Relaxed crystal structures

HfCoPt6 (Fm-3m), relaxed in r2SCAN:
{"group": "Fm-3m", "cell": {"a": 7.894}, "sites": [["Co", "4a", 0, 0, 0], ["Hf", "4b", 0.5, 0.5, 0.5], ["Pt", "24d", 0, 0.25, 0.25]]}

MnCoPt2 (P2/m), relaxed in r2SCAN:
{"group": "P2/m", "cell": {"a": 4.594, "b": 2.781, "c": 9.08, "beta": 103.68}, "sites": [["Mn", "2m", 0.8634, 0, 0.1306], ["Co", "2m", 0.6196, 0, 0.3752], ["Pt", "2n", 0.3646, 0.5, 0.1261], ["Pt", "2n", 0.1267, 0.5, 0.3794]]}

Pt2CoGa (P2/m), relaxed in r2SCAN:
{"group": "P2/m", "cell": {"a": 4.564, "b": 2.783, "c": 9.111, "beta": 104.24}, "sites": [["Ga", "2m", 0.8348, 0, 0.1432], ["Co", "2m", 0.6038, 0, 0.3784], ["Pt", "2n", 0.3233, 0.5, 0.1118], ["Pt", "2n", 0.1129, 0.5, 0.3768]]}

FeCoPt2 (I4/mmm), relaxed in r2SCAN:
{"group": "I4/mmm", "cell": {"a": 3.83, "c": 7.447}, "sites": [["Co", "2a", 0, 0, 0], ["Fe", "2b", 0, 0, 0.5], ["Pt", "4d", 0, 0.5, 0.25]]}

CrCoPt6 (Fm-3m), relaxed in r2SCAN:
{"group": "Fm-3m", "cell": {"a": 7.769}, "sites": [["Co", "4a", 0, 0, 0], ["Cr", "4b", 0.5, 0.5, 0.5], ["Pt", "24d", 0, 0.25, 0.25]]}
